Relaxed crystal structures

YAlC (Cmcm), relaxed in vdW-DF-cx:
{"group": "Cmcm", "cell": {"a": 3.403, "b": 11.295, "c": 5.006}, "sites": [["Y", "4c", 0, 0.1713, 0.25], ["Al", "4c", 0, 0.4299, 0.25], ["C", "4c", 0, 0.8268, 0.25]]}

YSiH (Cmcm), relaxed in vdW-DF-cx:
{"group": "Cmcm", "cell": {"a": 3.984, "b": 11.391, "c": 3.853}, "sites": [["Y", "4c", 0, 0.147, 0.25], ["Si", "4c", 0, 0.4395, 0.25], ["H", "4c", 0, 0.745, 0.25]]}

YGaH (Cmcm), relaxed in vdW-DF-cx:
{"group": "Cmcm", "cell": {"a": 3.977, "b": 11.467, "c": 4.052}, "sites": [["Y", "4c", 0, 0.1555, 0.25], ["Ga", "4c", 0, 0.4395, 0.25], ["H", "4c", 0, 0.7532, 0.25]]}

YGaC (Cmcm), relaxed in vdW-DF-cx:
{"group": "Cmcm", "cell": {"a": 3.429, "b": 10.977, "c": 5.006}, "sites": [["Y", "4c", 0, 0.1692, 0.25], ["Ga", "4c", 0, 0.4346, 0.25], ["C", "4c", 0, 0.8247, 0.25]]}

YGaC (C2/m), no spin, relaxed in vdW-DF-cx:
{"group": "C2/m", "cell": {"a": 10.991, "b": 3.429, "c": 5.011, "beta": 91.14}, "sites": [["Y", "4i", 0.1694, 0, 0.245], ["Ga", "4i", 0.4343, 0, 0.259], ["C", "4i", 0.8245, 0, 0.2531]]}

YAlSi (Cmcm), relaxed in vdW-DF-cx:
{"group": "Cmcm", "cell": {"a": 4.276, "b": 15.349, "c": 3.739}, "sites": [["Y", "4c", 0, 0.0922, 0.25], ["Si", "4c", 0, 0.4452, 0.25], ["Al", "4c", 0, 0.7391, 0.25]]}

YSiF (Cmcm), relaxed in vdW-DF-cx:
{"group": "Cmcm", "cell": {"a": 3.843, "b": 13.46, "c": 3.778}, "sites": [["Y", "4c", 0, 0.1368, 0.25], ["Si", "4c", 0, 0.4499, 0.25], ["F", "4c", 0, 0.7447, 0.25]]}

YGeH (Cmcm), relaxed in vdW-DF-cx:
{"group": "Cmcm", "cell": {"a": 4.02, "b": 11.493, "c": 3.926}, "sites": [["Y", "4c", 0, 0.1477, 0.25], ["Ge", "4c", 0, 0.4329, 0.25], ["H", "4c", 0, 0.7451, 0.25]]}

YPtH (Cmcm), relaxed in r2SCAN:
{"group": "Cmcm", "cell": {"a": 3.73, "b": 11.162, "c": 4.355}, "sites": [["Y", "4c", 0, 0.1476, 0.25], ["Pt", "4c", 0, 0.4289, 0.25], ["H", "4c", 0, 0.7687, 0.25]]}

YSn2 (Cmcm), relaxed in vdW-DF-cx:
{"group": "Cmcm", "cell": {"a": 4.373, "b": 16.19, "c": 4.314}, "sites": [["Y", "4c", 0, 0.0993, 0.25], ["Sn", "4c", 0, 0.4364, 0.25], ["Sn", "4c", 0, 0.7493, 0.25]]}
